Relaxed structures from a DFT study of Cu substituting for Si at the Σ13 (510)[001] symmetric tilt grain boundary in diamond-cubic Si

They can include metastable forms and reference structures, such as a clean host or a free molecule. Learned potentials proposed many of the starting structures, and made any amorphous part.

A periodic cell (CuSi231, net moment 1 μB), relaxed in r2SCAN:
232
Lattice="10.8885 0 0 5.4442 13.8801 0 0 0 31.4618" pbc="T T T"
Si 5.05 6.425 0.217
Si 10.495 6.424 0.219
Si 5.804 10.144 0.284
Si 11.25 10.143 0.284
Si 4.03 8.535 0.52
Si 9.476 8.534 0.516
Si 3.298 4.964 0.939
Si 8.742 4.963 0.94
Si 5.912 2.294 1.012
Si 11.355 2.294 1.011
Si 6.976 6.304 1.735
Si 12.421 6.303 1.739
Si 8.011 12.914 1.99
Si 13.455 12.915 1.99
Si 6.315 11.193 2.309
Si 11.762 11.192 2.308
Si 4.553 3.697 2.411
Si 9.997 3.696 2.413
Si 8.412 8.02 2.61
Si 13.856 8.02 2.616
Si 1.59 1.041 2.743
Si 7.035 1.042 2.746
Si 9.888 12.281 3.314
Si 15.328 12.283 3.317
Si 5.82 5.305 3.488
Si 11.264 5.303 3.491
Si 3.062 2.574 3.844
Si 8.508 2.575 3.849
Si 7.244 9.668 3.83
Si 12.688 9.67 3.835
Si 4.382 6.979 4.304
Si 9.827 6.983 4.297
Si 0.264 0.06 4.407
Si 5.709 0.058 4.409
Si 1.775 4.221 4.986
Si 7.221 4.228 4.983
Si 8.621 11.179 4.971
Si 14.062 11.184 4.979
Si 5.807 8.572 5.365
Si 11.248 8.571 5.367
Si 4.392 1.607 5.527
Si 9.838 1.607 5.534
Si 7.17 12.815 5.925
Si 12.608 12.818 5.939
Si 3.094 5.889 5.973
Si 8.539 5.902 5.969
Si 5.802 3.197 6.561
Si 11.247 3.199 6.574
Si 4.52 10.132 6.562
Si 9.958 10.134 6.563
Si 7.148 7.494 7.011
Si 12.594 7.486 7.004
Si 3.049 0.506 7.083
Si 8.504 0.501 7.096
Si 4.443 4.833 7.585
Si 9.886 4.851 7.58
Si 5.855 11.773 7.587
Si 11.281 11.773 7.597
Si 7.166 2.11 8.149
Si 14.013 9.041 8.102
Si 8.564 9.058 8.119
Si 1.721 2.103 8.164
Si 5.784 6.447 8.632
Si 11.233 6.454 8.64
Si 9.866 13.344 8.687
Si 15.34 13.33 8.686
Si 12.697 10.682 9.122
Si 3.086 3.733 9.188
Si 8.521 3.756 9.171
Si 7.239 10.692 9.152
Si 5.823 1.034 9.744
Si 11.254 1.046 9.762
Si 4.441 8.009 9.78
Si 9.886 8.03 9.791
Si 12.555 5.33 10.204
Si 7.112 5.352 10.208
Si 14.004 12.237 10.303
Si 8.528 12.284 10.34
Si 5.896 9.652 10.747
Si 11.358 9.687 10.743
Si 4.498 2.68 10.776
Si 9.914 2.696 10.753
Si 2.986 6.89 11.318
Si 8.439 6.91 11.327
Si 12.513 13.718 11.353
Si 7.092 13.84 11.431
Si 10.043 11.284 11.846
Si 5.778 4.361 11.883
Si 11.219 4.351 11.887
Si 4.515 11.158 11.888
Si 8.485 1.568 12.217
Si 3.12 1.574 12.294
Si 7.194 8.597 12.408
Si 12.611 8.556 12.402
Si 4.321 5.914 12.982
Si 9.754 5.908 12.989
Si 5.683 12.799 13.12
Cu 11.187 12.921 13.142
Si 1.829 3.219 13.321
Si 7.245 3.199 13.307
Si 9.108 9.735 13.411
Si 14.471 9.652 13.428
Si 5.3 7.939 13.735
Si 10.735 7.933 13.732
Si 9.669 0.628 13.982
Si 4.167 0.519 14.107
Si 3.178 4.648 14.708
Si 8.607 4.63 14.704
Si 5.991 1.917 14.777
Si 11.414 1.993 14.792
Si 6.729 12.294 15.229
Si 12.118 12.31 15.272
Si 7.76 0.502 15.515
Si 8.527 10.703 15.46
Si 13.918 10.704 15.451
Si 2.25 0.545 15.566
Si 5.833 7.456 15.95
Si 11.279 7.467 15.95
Si 5.061 3.709 15.996
Si 10.503 3.751 16.019
Si 6.839 5.332 16.238
Si 12.291 5.35 16.241
Si 7.591 8.922 16.662
Si 13.025 8.926 16.677
Si 4.956 11.582 16.749
Si 10.409 11.595 16.805
Si 3.905 7.584 17.468
Si 9.351 7.578 17.468
Si 8.321 0.969 17.73
Si 2.852 0.966 17.764
Si 4.561 2.68 18.04
Si 10.014 2.694 18.049
Si 6.333 10.184 18.142
Si 11.773 10.178 18.169
Si 2.471 5.86 18.339
Si 7.913 5.854 18.335
Si 9.278 12.842 18.517
Si 14.737 12.841 18.486
Si 0.991 1.609 19.083
Si 6.442 1.598 19.052
Si 5.067 8.576 19.22
Si 10.507 8.564 19.231
Si 3.643 4.213 19.563
Si 9.082 4.214 19.57
Si 7.809 11.303 19.598
Si 13.267 11.308 19.592
Si 6.504 6.896 20.027
Si 11.948 6.89 20.034
Si 10.619 13.83 20.161
Si 16.056 13.824 20.158
Si 2.274 2.708 20.727
Si 7.712 2.699 20.714
Si 9.109 9.654 20.722
Si 14.559 9.658 20.72
Si 5.085 5.306 21.099
Si 10.529 5.303 21.105
Si 6.488 12.28 21.28
Si 11.94 12.282 21.277
Si 3.725 1.072 21.69
Si 9.164 1.068 21.687
Si 7.794 7.977 21.698
Si 13.241 7.98 21.696
Si 6.375 3.748 22.304
Si 11.82 3.751 22.314
Si 5.082 10.686 22.308
Si 10.528 10.687 22.302
Si 3.742 6.387 22.739
Si 9.185 6.387 22.741
Si 7.83 13.384 22.839
Si 13.273 13.385 22.843
Si 5.055 2.113 23.349
Si 10.498 2.109 23.345
Si 6.446 9.036 23.302
Si 11.891 9.038 23.299
Si 2.333 4.831 23.857
Si 7.777 4.827 23.852
Si 9.168 11.78 23.896
Si 14.61 11.78 23.899
Si 5.11 7.432 24.358
Si 10.555 7.434 24.358
Si 1.02 0.55 24.457
Si 6.464 0.552 24.46
Si 3.656 3.193 24.894
Si 9.101 3.191 24.892
Si 7.81 10.128 24.895
Si 13.252 10.128 24.896
Si 6.451 5.871 25.514
Si 11.895 5.874 25.516
Si 5.077 12.836 25.499
Si 10.52 12.837 25.499
Si 3.777 8.537 25.924
Si 9.223 8.538 25.924
Si 2.368 1.632 26.093
Si 7.813 1.632 26.095
Si 4.999 4.239 26.481
Si 10.443 4.239 26.479
Si 6.394 11.159 26.477
Si 11.837 11.16 26.477
Si 7.904 6.993 27.045
Si 13.348 6.995 27.048
Si 3.787 0.042 27.164
Si 9.232 0.041 27.165
Si 6.372 2.729 27.626
Si 11.816 2.729 27.625
Si 5.106 9.509 27.609
Si 10.55 9.509 27.611
Si 7.795 12.241 27.971
Si 13.239 12.241 27.971
Si 3.731 5.34 28.14
Si 9.175 5.339 28.139
Si 6.581 7.978 28.71
Si 12.025 7.978 28.713
Si 5.204 1.081 28.848
Si 10.648 1.081 28.848
Si 9.062 10.633 29.047
Si 14.507 10.633 29.046
Si 1.855 4.252 29.149
Si 7.299 4.252 29.15
Si 5.604 5.973 29.466
Si 11.049 5.972 29.467
Si 6.638 13.242 29.721
Si 12.082 13.242 29.721
Si 7.703 9.232 30.446
Si 13.147 9.232 30.447
Si 4.872 11.902 30.518
Si 10.317 11.902 30.519
Si 4.14 1.595 30.942
Si 9.584 1.595 30.941
Si 2.366 3.204 31.174
Si 7.81 3.204 31.174
Si 8.565 13.364 31.239
Si 14.009 13.364 31.239

A periodic cell (CuSi231, net moment 1 μB), relaxed in r2SCAN:
232
Lattice="10.8885 0 0 5.4442 13.8801 0 0 0 31.4618" pbc="T T T"
Si 5.044 6.423 0.219
Si 10.489 6.424 0.22
Si 5.8 10.142 0.286
Si 11.244 10.143 0.285
Si 4.024 8.534 0.519
Si 9.469 8.534 0.52
Si 3.291 4.961 0.942
Si 8.736 4.962 0.942
Si 5.906 2.293 1.016
Si 11.35 2.293 1.016
Si 6.968 6.301 1.741
Si 12.413 6.301 1.741
Si 8.002 12.911 1.995
Si 13.447 12.913 1.995
Si 6.306 11.189 2.315
Si 11.75 11.192 2.312
Si 4.544 3.693 2.417
Si 9.988 3.693 2.417
Si 8.401 8.021 2.616
Si 13.847 8.021 2.614
Si 1.58 1.037 2.752
Si 7.026 1.038 2.752
Si 9.873 12.278 3.325
Si 15.319 12.277 3.325
Si 5.809 5.303 3.494
Si 11.253 5.303 3.494
Si 7.231 9.666 3.844
Si 12.674 9.668 3.837
Si 3.053 2.571 3.854
Si 8.499 2.571 3.855
Si 4.371 6.982 4.302
Si 9.814 6.982 4.302
Si 0.255 0.055 4.418
Si 5.699 0.054 4.417
Si 1.764 4.222 4.989
Si 7.208 4.221 4.99
Si 8.602 11.181 4.988
Si 14.046 11.178 4.983
Si 5.79 8.569 5.38
Si 11.232 8.574 5.372
Si 4.38 1.598 5.54
Si 9.825 1.599 5.541
Si 12.595 12.811 5.949
Si 3.078 5.901 5.968
Si 8.523 5.897 5.971
Si 7.148 12.814 5.954
Si 5.788 3.191 6.572
Si 11.237 3.192 6.573
Si 4.494 10.13 6.575
Si 9.942 10.132 6.576
Si 7.135 7.485 7.023
Si 12.576 7.494 7.011
Si 3.046 0.498 7.108
Si 8.487 0.496 7.104
Si 4.429 4.843 7.571
Si 9.876 4.843 7.574
Si 5.813 11.771 7.61
Si 11.27 11.769 7.612
Si 8.544 9.052 8.126
Si 13.985 9.051 8.125
Si 1.712 2.105 8.169
Si 7.152 2.099 8.166
Si 5.766 6.435 8.646
Si 11.208 6.451 8.633
Si 9.862 13.33 8.722
Si 15.293 13.331 8.726
Si 8.513 3.748 9.165
Si 3.069 3.763 9.17
Si 7.212 10.688 9.153
Si 12.663 10.688 9.165
Si 5.802 1.043 9.773
Si 11.245 1.042 9.763
Si 4.424 8.007 9.788
Si 9.87 8.014 9.793
Si 7.103 5.328 10.218
Si 12.545 5.358 10.204
Si 8.508 12.246 10.345
Si 13.944 12.256 10.367
Si 4.49 2.728 10.746
Si 9.931 2.719 10.743
Si 5.873 9.641 10.745
Si 11.322 9.649 10.761
Si 2.975 6.904 11.336
Si 8.412 6.891 11.324
Si 7.109 13.842 11.417
Si 12.506 13.818 11.459
Si 5.783 4.351 11.919
Si 11.21 4.38 11.879
Si 4.512 11.162 11.885
Si 9.94 11.165 11.891
Si 8.532 1.615 12.223
Si 3.08 1.657 12.228
Si 7.137 8.55 12.414
Si 12.603 8.575 12.434
Si 4.309 5.913 12.996
Si 9.741 5.909 12.984
Si 5.72 12.787 13.097
Si 11.074 12.785 13.163
Si 1.822 3.265 13.304
Si 7.285 3.196 13.359
Si 9.012 9.637 13.416
Si 14.463 9.707 13.466
Si 10.715 7.921 13.733
Si 5.268 7.931 13.759
Si 9.753 0.628 13.938
Si 4.214 0.629 13.966
Si 3.205 4.631 14.715
Si 8.633 4.645 14.72
Si 6.037 1.854 14.798
Si 11.473 1.994 14.783
Cu 12.145 12.186 15.211
Si 6.764 12.297 15.209
Si 7.881 0.315 15.437
Si 2.33 0.527 15.507
Si 8.488 10.658 15.451
Si 14.08 10.817 15.521
Si 11.309 7.488 15.938
Si 5.116 3.669 16.001
Si 10.54 3.753 16.01
Si 5.825 7.443 15.962
Si 6.851 5.325 16.247
Si 12.321 5.362 16.239
Si 7.582 8.892 16.677
Si 13.037 9.006 16.652
Si 10.339 11.604 16.706
Si 5.062 11.603 16.798
Si 3.903 7.617 17.459
Si 9.371 7.577 17.46
Si 8.34 0.928 17.662
Si 2.874 0.961 17.728
Si 4.579 2.675 18.042
Si 10.025 2.68 18.019
Si 11.756 10.246 18.119
Si 6.384 10.175 18.18
Si 2.482 5.883 18.334
Si 7.931 5.855 18.333
Si 9.28 12.824 18.477
Si 14.773 12.839 18.503
Si 1.007 1.605 19.05
Si 6.468 1.573 19.017
Si 5.071 8.583 19.221
Si 10.517 8.604 19.204
Si 3.658 4.224 19.55
Si 9.094 4.199 19.551
Si 7.837 11.31 19.621
Si 13.27 11.318 19.576
Si 6.514 6.897 20.02
Si 11.953 6.914 20.017
Si 10.627 13.816 20.125
Si 16.077 13.838 20.164
Si 2.283 2.713 20.702
Si 7.723 2.682 20.69
Si 9.132 9.66 20.729
Si 14.557 9.665 20.714
Si 5.096 5.307 21.093
Si 10.536 5.31 21.083
Si 6.496 12.285 21.286
Si 11.948 12.287 21.267
Si 3.737 1.07 21.662
Si 9.178 1.073 21.687
Si 7.803 7.983 21.69
Si 13.247 7.984 21.692
Si 6.387 3.739 22.284
Si 11.831 3.757 22.294
Si 5.083 10.691 22.303
Si 10.547 10.692 22.306
Si 3.75 6.39 22.731
Si 9.191 6.385 22.728
Si 7.844 13.393 22.834
Si 13.281 13.388 22.835
Si 5.06 2.111 23.331
Si 10.509 2.12 23.34
Si 6.452 9.042 23.294
Si 11.902 9.039 23.302
Si 2.34 4.832 23.846
Si 7.782 4.823 23.838
Si 9.178 11.785 23.893
Si 14.614 11.783 23.897
Si 10.559 7.433 24.35
Si 5.117 7.436 24.352
Si 1.029 0.558 24.452
Si 6.469 0.555 24.451
Si 3.663 3.193 24.882
Si 9.108 3.195 24.888
Si 7.814 10.134 24.888
Si 13.259 10.13 24.898
Si 6.456 5.869 25.503
Si 11.9 5.873 25.509
Si 5.083 12.842 25.493
Si 10.527 12.841 25.497
Si 3.784 8.538 25.922
Si 9.225 8.538 25.917
Si 2.374 1.637 26.091
Si 7.816 1.635 26.089
Si 5.003 4.24 26.473
Si 10.447 4.243 26.477
Si 6.398 11.163 26.472
Si 11.841 11.162 26.477
Si 7.906 6.994 27.039
Si 13.351 6.995 27.043
Si 3.791 0.044 27.163
Si 9.235 0.044 27.161
Si 6.374 2.73 27.623
Si 11.818 2.73 27.624
Si 5.109 9.512 27.608
Si 10.55 9.51 27.607
Si 7.796 12.244 27.969
Si 13.242 12.244 27.97
Si 3.732 5.338 28.135
Si 9.176 5.341 28.137
Si 6.582 7.978 28.707
Si 12.025 7.979 28.709
Si 5.205 1.082 28.848
Si 10.649 1.082 28.847
Si 9.061 10.633 29.044
Si 14.508 10.634 29.046
Si 1.855 4.253 29.15
Si 7.299 4.253 29.148
Si 5.603 5.974 29.466
Si 11.048 5.974 29.468
Si 6.637 13.241 29.721
Si 12.082 13.241 29.722
Si 7.7 9.232 30.446
Si 13.144 9.233 30.446
Si 4.871 11.902 30.521
Si 10.314 11.901 30.518
Si 4.137 1.594 30.943
Si 9.581 1.594 30.942
Si 2.361 3.203 31.176
Si 7.806 3.204 31.175
Si 8.562 13.362 31.242
Si 14.006 13.363 31.243

A periodic cell (CuSi231, net moment 1 μB), relaxed in r2SCAN:
232
Lattice="10.8885 0 0 5.4442 13.8801 0 0 0 31.4618" pbc="T T T"
Si 5.047 6.421 0.222
Si 10.491 6.421 0.22
Si 5.801 10.143 0.287
Si 11.246 10.142 0.289
Si 4.025 8.533 0.521
Si 9.47 8.531 0.523
Si 3.294 4.959 0.947
Si 8.738 4.96 0.944
Si 5.908 2.291 1.018
Si 11.353 2.292 1.019
Si 6.972 6.298 1.746
Si 12.415 6.299 1.745
Si 8.006 12.913 1.997
Si 13.45 12.91 2
Si 6.31 11.19 2.315
Si 11.754 11.185 2.321
Si 4.548 3.691 2.422
Si 9.99 3.692 2.421
Si 8.407 8.018 2.622
Si 13.848 8.02 2.619
Si 1.585 1.038 2.758
Si 7.028 1.037 2.757
Si 9.879 12.28 3.328
Si 15.323 12.277 3.331
Si 5.814 5.301 3.501
Si 11.257 5.301 3.498
Si 7.237 9.668 3.841
Si 3.061 2.57 3.864
Si 8.5 2.571 3.86
Si 12.679 9.661 3.853
Si 4.374 6.982 4.307
Si 9.821 6.978 4.315
Si 0.26 0.053 4.424
Si 5.704 0.055 4.425
Si 1.768 4.22 4.996
Si 7.213 4.221 5.001
Si 8.61 11.179 4.988
Si 14.051 11.179 4.993
Si 5.794 8.574 5.376
Si 11.241 8.562 5.397
Si 9.827 1.598 5.546
Si 4.389 1.6 5.554
Si 3.085 5.897 5.976
Si 8.531 5.895 5.986
Si 7.16 12.813 5.957
Si 12.599 12.815 5.961
Si 5.801 3.192 6.592
Si 11.238 3.188 6.578
Si 4.504 10.131 6.582
Si 9.948 10.134 6.581
Si 7.139 7.496 7.017
Si 12.585 7.473 7.046
Si 3.053 0.496 7.119
Si 8.494 0.498 7.119
Si 4.434 4.847 7.583
Si 9.881 4.831 7.593
Si 5.832 11.77 7.617
Si 11.269 11.772 7.622
Si 8.551 9.055 8.128
Si 13.995 9.05 8.134
Si 1.71 2.1 8.173
Si 7.164 2.102 8.192
Si 5.773 6.453 8.638
Si 11.222 6.41 8.68
Si 9.863 13.332 8.742
Si 15.317 13.335 8.729
Si 8.533 3.744 9.204
Si 3.068 3.75 9.171
Si 7.227 10.694 9.171
Si 12.673 10.693 9.165
Si 5.807 1.044 9.793
Si 11.254 1.05 9.786
Si 4.431 8.014 9.801
Si 9.881 8.005 9.783
Si 7.109 5.346 10.2
Si 12.549 5.295 10.274
Si 8.508 12.259 10.381
Si 13.974 12.253 10.359
Si 11.331 9.638 10.747
Si 4.471 2.725 10.752
Si 9.952 2.715 10.805
Si 5.886 9.656 10.766
Si 2.977 6.885 11.334
Si 8.434 6.889 11.313
Si 12.572 13.839 11.442
Si 7.09 13.855 11.462
Si 5.764 4.377 11.871
Si 9.96 11.149 11.89
Si 4.519 11.186 11.912
Si 11.262 4.294 12.03
Si 3.097 1.64 12.278
Si 8.548 1.641 12.301
Si 7.163 8.544 12.411
Si 12.601 8.552 12.414
Si 4.312 5.911 12.988
Si 9.76 5.911 12.981
Si 11.179 12.767 13.097
Si 5.656 12.87 13.157
Si 7.25 3.268 13.305
Si 9.032 9.636 13.42
Si 14.48 9.645 13.418
Si 1.894 3.168 13.562
Si 5.285 7.922 13.735
Si 10.727 7.92 13.739
Si 4.333 0.603 13.945
Si 9.622 0.681 14.128
Si 8.573 4.704 14.685
Si 6.009 2.005 14.785
Si 3.233 4.693 14.771
Cu 11.463 1.849 14.895
Si 6.759 12.327 15.208
Si 12.179 12.255 15.212
Si 2.434 0.537 15.388
Si 8.509 10.681 15.44
Si 7.691 0.498 15.532
Si 13.979 10.684 15.451
Si 10.464 3.711 15.809
Si 11.279 7.465 15.948
Si 5.098 3.755 16.037
Si 5.822 7.473 15.952
Si 12.269 5.336 16.217
Si 6.847 5.374 16.251
Si 7.581 8.925 16.669
Si 13.035 8.924 16.67
Si 4.989 11.612 16.744
Si 10.409 11.569 16.736
Si 3.897 7.574 17.466
Si 9.355 7.593 17.463
Si 2.889 0.989 17.65
Si 8.306 0.956 17.719
Si 10.029 2.664 17.906
Si 4.582 2.696 18.045
Si 6.332 10.195 18.141
Si 11.779 10.186 18.143
Si 2.454 5.849 18.326
Si 7.93 5.872 18.329
Si 9.291 12.851 18.445
Si 14.74 12.843 18.477
Si 1.008 1.605 18.984
Si 6.452 1.604 19.054
Si 5.067 8.577 19.211
Si 10.514 8.579 19.219
Si 9.123 4.2 19.486
Si 3.642 4.218 19.558
Si 7.827 11.319 19.57
Si 13.27 11.309 19.576
Si 6.512 6.902 20.019
Si 11.952 6.897 20.022
Si 10.613 13.829 20.125
Si 16.078 13.841 20.12
Si 2.265 2.694 20.677
Si 7.747 2.711 20.682
Si 9.116 9.667 20.708
Si 14.56 9.659 20.71
Si 5.092 5.312 21.088
Si 10.533 5.295 21.066
Si 6.501 12.294 21.253
Si 11.937 12.286 21.253
Si 3.722 1.071 21.66
Si 9.184 1.074 21.662
Si 7.8 7.987 21.685
Si 13.245 7.982 21.688
Si 11.825 3.743 22.279
Si 6.398 3.755 22.277
Si 5.091 10.697 22.285
Si 10.534 10.693 22.291
Si 3.748 6.39 22.729
Si 9.19 6.383 22.714
Si 7.835 13.389 22.825
Si 13.28 13.392 22.815
Si 5.065 2.116 23.314
Si 10.505 2.113 23.331
Si 6.45 9.045 23.289
Si 11.895 9.04 23.29
Si 2.337 4.825 23.832
Si 7.782 4.832 23.839
Si 9.172 11.784 23.885
Si 14.615 11.786 23.879
Si 5.114 7.439 24.348
Si 10.558 7.43 24.339
Si 1.025 0.554 24.445
Si 6.469 0.556 24.437
Si 3.667 3.193 24.872
Si 9.105 3.194 24.879
Si 7.813 10.132 24.885
Si 13.257 10.133 24.884
Si 6.454 5.875 25.503
Si 11.899 5.869 25.498
Si 5.079 12.84 25.487
Si 10.526 12.842 25.486
Si 3.78 8.54 25.916
Si 9.225 8.535 25.91
Si 2.375 1.635 26.081
Si 7.814 1.635 26.081
Si 5.001 4.241 26.468
Si 10.446 4.24 26.471
Si 6.396 11.162 26.469
Si 11.841 11.163 26.467
Si 7.905 6.994 27.039
Si 13.348 6.993 27.036
Si 3.791 0.042 27.156
Si 9.232 0.043 27.155
Si 6.373 2.729 27.618
Si 11.82 2.729 27.618
Si 5.107 9.511 27.604
Si 10.551 9.51 27.599
Si 7.796 12.242 27.966
Si 13.24 12.243 27.967
Si 3.731 5.338 28.132
Si 9.176 5.338 28.133
Si 6.581 7.978 28.707
Si 12.024 7.977 28.704
Si 5.204 1.081 28.845
Si 10.649 1.081 28.843
Si 9.063 10.631 29.042
Si 14.506 10.633 29.043
Si 1.856 4.251 29.147
Si 7.299 4.25 29.147
Si 5.602 5.972 29.466
Si 11.047 5.973 29.465
Si 6.638 13.24 29.719
Si 12.082 13.24 29.721
Si 7.701 9.231 30.446
Si 13.144 9.231 30.445
Si 4.871 11.9 30.519
Si 10.315 11.899 30.519
Si 4.139 1.593 30.942
Si 9.584 1.592 30.942
Si 2.364 3.203 31.176
Si 7.808 3.202 31.176
Si 8.562 13.362 31.242
Si 14.006 13.361 31.244

A periodic cell (CuSi231, net moment 1 μB), relaxed in r2SCAN:
232
Lattice="10.8885 0 0 5.4442 13.8801 0 0 0 31.4618" pbc="T T T"
Si 5.038 6.42 0.218
Si 10.485 6.418 0.221
Si 5.798 10.139 0.286
Si 11.242 10.14 0.285
Si 4.018 8.532 0.524
Si 9.465 8.53 0.522
Si 3.285 4.958 0.943
Si 8.729 4.955 0.945
Si 5.9 2.288 1.016
Si 11.343 2.288 1.018
Si 6.958 6.294 1.742
Si 12.402 6.292 1.746
Si 7.991 12.906 1.998
Si 13.435 12.905 1.997
Si 6.294 11.183 2.317
Si 11.735 11.184 2.317
Si 4.532 3.685 2.418
Si 9.975 3.682 2.424
Si 8.389 8.015 2.617
Si 13.827 8.017 2.62
Si 1.564 1.028 2.758
Si 7.011 1.029 2.757
Si 9.856 12.267 3.334
Si 15.3 12.264 3.331
Si 5.794 5.297 3.494
Si 11.237 5.296 3.498
Si 7.213 9.657 3.845
Si 12.647 9.659 3.849
Si 3.037 2.563 3.856
Si 8.482 2.558 3.866
Si 4.348 6.972 4.305
Si 9.793 6.972 4.308
Si 0.235 0.04 4.425
Si 5.683 0.044 4.423
Si 1.741 4.207 4.994
Si 7.187 4.212 4.992
Si 8.58 11.169 4.998
Si 14.023 11.167 4.993
Si 5.764 8.563 5.379
Si 11.196 8.568 5.39
Si 4.357 1.586 5.543
Si 9.8 1.574 5.559
Si 3.051 5.89 5.971
Si 8.499 5.889 5.974
Si 7.121 12.794 5.965
Si 12.568 12.796 5.963
Si 5.765 3.183 6.571
Si 11.211 3.174 6.577
Si 4.468 10.115 6.585
Si 9.896 10.121 6.608
Si 7.102 7.478 7.022
Si 12.547 7.481 7.019
Si 3.021 0.479 7.108
Si 8.463 0.468 7.134
Si 4.399 4.83 7.572
Si 9.848 4.826 7.574
Si 5.783 11.752 7.631
Si 11.241 11.754 7.629
Si 13.956 9.037 8.135
Si 1.681 2.076 8.169
Si 7.123 2.087 8.164
Si 8.477 9.045 8.162
Si 5.73 6.433 8.639
Si 11.174 6.435 8.636
Si 9.822 13.31 8.731
Si 15.265 13.291 8.771
Si 3.038 3.732 9.16
Si 8.486 3.734 9.166
Si 7.129 10.674 9.222
Si 12.639 10.674 9.183
Si 5.769 1.031 9.761
Si 11.221 1.016 9.777
Si 4.383 7.989 9.803
Si 9.826 7.992 9.799
Si 7.065 5.32 10.195
Si 12.512 5.319 10.191
Si 8.468 12.229 10.367
Si 13.921 12.205 10.44
Si 4.452 2.702 10.742
Si 9.905 2.698 10.743
Si 5.764 9.634 10.843
Si 11.288 9.621 10.756
Si 2.945 6.849 11.324
Si 8.362 6.872 11.326
Si 12.5 13.835 11.429
Si 7.053 13.807 11.451
Si 5.755 4.337 11.888
Si 11.188 4.351 11.875
Si 9.914 11.137 11.892
Si 4.379 11.107 12.106
Si 3.049 1.624 12.233
Si 8.519 1.611 12.242
Si 7.09 8.526 12.44
Si 12.534 8.483 12.409
Si 4.283 5.871 12.989
Si 9.695 5.866 12.967
Si 11.073 12.81 13.089
Si 5.668 12.773 13.18
Si 1.799 3.239 13.31
Si 7.269 3.224 13.322
Si 8.986 9.613 13.417
Si 10.658 7.865 13.704
Si 14.279 9.49 13.68
Si 5.233 7.867 13.784
Si 9.694 0.631 13.996
Si 4.236 0.662 13.982
Si 3.182 4.615 14.715
Si 8.629 4.62 14.719
Si 6.02 1.96 14.795
Si 11.458 1.97 14.794
Si 12.137 12.303 15.155
Si 6.785 12.325 15.259
Si 8.527 10.689 15.437
Si 2.353 0.547 15.512
Si 7.791 0.487 15.511
Cu 14.068 10.853 15.58
Si 11.282 7.417 15.897
Si 5.1 3.726 16.014
Si 10.536 3.729 16.014
Si 5.895 7.438 15.958
Si 12.314 5.327 16.238
Si 6.885 5.325 16.254
Si 13.11 8.89 16.367
Si 7.62 8.931 16.677
Si 10.415 11.628 16.702
Si 5.054 11.615 16.772
Si 3.952 7.611 17.395
Si 9.393 7.586 17.445
Si 2.905 0.989 17.727
Si 8.357 0.959 17.721
Si 11.92 10.236 17.937
Si 4.607 2.697 18.048
Si 10.04 2.691 18.038
Si 6.402 10.229 18.158
Si 2.511 5.892 18.31
Si 7.959 5.866 18.334
Si 9.324 12.861 18.473
Si 14.843 12.871 18.491
Si 6.491 1.61 19.048
Si 1.038 1.627 19.054
Si 10.642 8.625 19.113
Si 5.095 8.612 19.173
Si 3.69 4.246 19.549
Si 13.334 11.327 19.508
Si 9.125 4.222 19.561
Si 7.891 11.318 19.595
Si 6.534 6.922 19.994
Si 12.001 6.922 19.998
Si 10.66 13.836 20.133
Si 16.114 13.864 20.171
Si 2.313 2.734 20.7
Si 7.756 2.711 20.711
Si 9.229 9.678 20.662
Si 14.593 9.678 20.684
Si 5.13 5.33 21.086
Si 10.573 5.331 21.077
Si 11.992 12.277 21.219
Si 6.546 12.3 21.265
Si 7.864 8.011 21.637
Si 3.762 1.087 21.663
Si 9.213 1.091 21.692
Si 13.284 8.001 21.675
Si 6.411 3.763 22.292
Si 11.859 3.773 22.292
Si 5.122 10.706 22.274
Si 10.59 10.703 22.285
Si 3.78 6.406 22.724
Si 9.219 6.405 22.713
Si 7.871 13.405 22.831
Si 13.312 13.386 22.807
Si 5.086 2.125 23.329
Si 10.536 2.139 23.344
Si 11.934 9.047 23.288
Si 6.501 9.057 23.256
Si 2.368 4.848 23.841
Si 7.81 4.846 23.836
Si 9.21 11.793 23.874
Si 14.647 11.788 23.876
Si 10.583 7.448 24.34
Si 5.158 7.455 24.331
Si 1.052 0.567 24.448
Si 6.495 0.554 24.43
Si 3.684 3.202 24.879
Si 9.129 3.21 24.885
Si 7.842 10.145 24.872
Si 13.289 10.139 24.885
Si 6.478 5.884 25.499
Si 11.919 5.884 25.501
Si 5.103 12.85 25.483
Si 10.551 12.846 25.485
Si 3.813 8.545 25.907
Si 9.244 8.547 25.909
Si 2.393 1.645 26.088
Si 7.835 1.641 26.075
Si 5.022 4.25 26.468
Si 10.465 4.253 26.476
Si 6.418 11.169 26.459
Si 11.863 11.166 26.465
Si 7.924 7.004 27.038
Si 13.372 7.004 27.034
Si 3.809 0.046 27.154
Si 9.25 0.047 27.152
Si 6.388 2.732 27.615
Si 11.831 2.734 27.622
Si 5.127 9.52 27.6
Si 10.567 9.519 27.6
Si 7.81 12.248 27.962
Si 13.254 12.249 27.965
Si 3.743 5.342 28.13
Si 9.189 5.347 28.136
Si 6.592 7.982 28.704
Si 12.039 7.983 28.701
Si 5.215 1.085 28.844
Si 10.657 1.084 28.844
Si 9.071 10.635 29.041
Si 14.517 10.636 29.04
Si 1.865 4.257 29.148
Si 7.309 4.255 29.145
Si 5.611 5.978 29.464
Si 11.058 5.98 29.467
Si 6.644 13.24 29.716
Si 12.088 13.24 29.718
Si 7.704 9.234 30.444
Si 13.149 9.237 30.443
Si 4.876 11.902 30.52
Si 10.319 11.902 30.519
Si 4.136 1.591 30.939
Si 9.58 1.591 30.94
Si 2.359 3.2 31.176
Si 7.803 3.199 31.173
Si 8.562 13.359 31.244
Si 14.007 13.358 31.245
